Relaxed crystal structures

K4ScCr2F12 (I41md), relaxed in r2SCAN:
{"group": "I4_1md", "cell": {"a": 8.283, "c": 16.515}, "sites": [["K", "16c", 0.2867, 0.2417, 0.123], ["Cr", "4a", 0, 0, 0.0007], ["Cr", "4a", 0, 0, 0.2388], ["Sc", "4a", 0, 0, 0.7575], ["F", "4a", 0, 0, 0.119], ["F", "4a", 0, 0, 0.3527], ["F", "4a", 0, 0, 0.6399], ["F", "4a", 0, 0, 0.8824], ["F", "8b", 0, 0.2475, 0.0056], ["F", "8b", 0, 0.2349, 0.2402], ["F", "8b", 0, 0.2728, 0.4874], ["F", "8b", 0, 0.2356, 0.7605]]}

K4GaCr2F12 (I41md), relaxed in r2SCAN:
{"group": "I4_1md", "cell": {"a": 8.184, "c": 16.266}, "sites": [["K", "16c", 0.2839, 0.2481, 0.125], ["Cr", "4a", 0, 0, -0.0004], ["Cr", "4a", 0, 0, 0.241], ["Ga", "4a", 0, 0, 0.7582], ["F", "4a", 0, 0, 0.1193], ["F", "4a", 0, 0, 0.356], ["F", "4a", 0, 0, 0.6443], ["F", "4a", 0, 0, 0.8792], ["F", "8b", 0, 0.2588, 0.0081], ["F", "8b", 0, 0.2394, 0.2418], ["F", "8b", 0, 0.2704, 0.4896], ["F", "8b", 0, 0.2229, 0.7632]]}

K4GaCr2F12 (I41md), relaxed in r2SCAN+U:
{"group": "I4_1md", "cell": {"a": 8.202, "c": 16.278}, "sites": [["K", "16c", 0.2841, 0.2487, 0.125], ["Cr", "4a", 0, 0, -0.0004], ["Cr", "4a", 0, 0, 0.241], ["Ga", "4a", 0, 0, 0.7582], ["F", "4a", 0, 0, 0.1197], ["F", "4a", 0, 0, 0.3559], ["F", "4a", 0, 0, 0.6443], ["F", "4a", 0, 0, 0.8789], ["F", "8b", 0, 0.26, 0.0082], ["F", "8b", 0, 0.2377, 0.2416], ["F", "8b", 0, 0.2707, 0.4897], ["F", "8b", 0, 0.2227, 0.763]]}

K4ScCr2F12 (I41), relaxed in r2SCAN+U:
{"group": "I4_1", "cell": {"a": 8.267, "c": 16.685}, "sites": [["K", "8b", 0.286, 0.2346, 0.133], ["K", "8b", 0.7126, 0.2514, 0.125], ["Cr", "4a", 0, 0, 0.0066], ["Cr", "4a", 0, 0, 0.243], ["Sc", "4a", 0, 0, 0.7649], ["F", "4a", 0, 0, 0.1244], ["F", "4a", 0, 0, 0.3559], ["F", "4a", 0, 0, 0.6482], ["F", "4a", 0, 0, 0.8887], ["F", "8b", -0.0282, 0.2486, 0.0118], ["F", "8b", 0.0327, 0.2323, 0.2446], ["F", "8b", -0.0305, 0.2742, 0.4908], ["F", "8b", 0.0268, 0.2346, 0.7691]]}

K4ScCr2F12 (Fdd2), relaxed in r2SCAN+U:
{"group": "Fdd2", "cell": {"a": 11.735, "b": 11.708, "c": 16.583}, "sites": [["K", "16b", 0.2682, -0.0231, 0.125], ["K", "16b", -0.0223, 0.2614, 0.127], ["Cr", "8a", 0, 0, 0.0036], ["Cr", "8a", 0, 0, 0.2413], ["Sc", "8a", 0, 0, 0.7606], ["F", "8a", 0, 0, 0.122], ["F", "8a", 0, 0, 0.3548], ["F", "8a", 0, 0, 0.6433], ["F", "8a", 0, 0, 0.885], ["F", "16b", 0.1141, 0.1344, 0.0087], ["F", "16b", 0.1036, 0.129, 0.2425], ["F", "16b", 0.1257, 0.1482, 0.4901], ["F", "16b", 0.1076, 0.1272, 0.7628]]}

K4ScCr2F12 (Fdd2), relaxed in r2SCANh:
{"group": "Fdd2", "cell": {"a": 11.727, "b": 11.697, "c": 16.524}, "sites": [["K", "16b", 0.2678, -0.0232, 0.125], ["K", "16b", -0.0225, 0.2626, 0.1266], ["Cr", "8a", 0, 0, 0.0039], ["Cr", "8a", 0, 0, 0.2408], ["Sc", "8a", 0, 0, 0.761], ["F", "8a", 0, 0, 0.1222], ["F", "8a", 0, 0, 0.3542], ["F", "8a", 0, 0, 0.6435], ["F", "8a", 0, 0, 0.8854], ["F", "16b", 0.1168, 0.1318, 0.009], ["F", "16b", 0.1064, 0.1255, 0.242], ["F", "16b", 0.1288, 0.1455, 0.4897], ["F", "16b", 0.1101, 0.1248, 0.7633]]}

K4ScCr2F12 (Cm), relaxed in r2SCAN+U:
{"group": "Cm", "cell": {"a": 10.347, "b": 5.745, "c": 10.41, "beta": 111.09}, "sites": [["K", "2a", 0.3825, 0, 0.1475], ["K", "2a", 0.6189, 0, 0.8395], ["K", "2a", 0.1266, 0, 0.3871], ["K", "2a", 0.8709, 0, 0.5775], ["Cr", "2a", 0.0026, 0, -0.0067], ["Cr", "2a", 0.7376, 0, 0.2286], ["Sc", "2a", 0.2576, 0, 0.7468], ["F", "2a", 0.8339, 0, 0.0992], ["F", "2a", 0.1688, 0, 0.8933], ["F", "2a", 0.6363, 0, 0.3465], ["F", "2a", 0.3661, 0, 0.6271], ["F", "4b", 0.11, 0.253, 0.1189], ["F", "4b", 0.8938, 0.2451, 0.8663], ["F", "4b", 0.8553, 0.228, 0.3354], ["F", "4b", 0.1335, 0.2381, 0.6386]]}

K4ScCr2F12 (Imma), relaxed in r2SCAN+U:
{"group": "Imma", "cell": {"a": 8.512, "b": 8.135, "c": 16.538}, "sites": [["K", "8f", 0.2982, 0, 0], ["K", "8g", 0.25, 0.0252, 0.25], ["Cr", "4e", 0, 0.25, 0.8748], ["Cr", "4e", 0, 0.25, 0.6358], ["Sc", "4e", 0, 0.25, 0.1175], ["F", "4e", 0, 0.25, 0.9931], ["F", "4e", 0, 0.25, 0.2347], ["F", "4e", 0, 0.25, 0.7553], ["F", "4e", 0, 0.25, 0.5219], ["F", "8h", 0, 0.4958, 0.8788], ["F", "8h", 0, 0.4812, 0.6362], ["F", "8i", 0.2298, 0.25, 0.1123], ["F", "8i", 0.2712, 0.25, 0.8644]]}
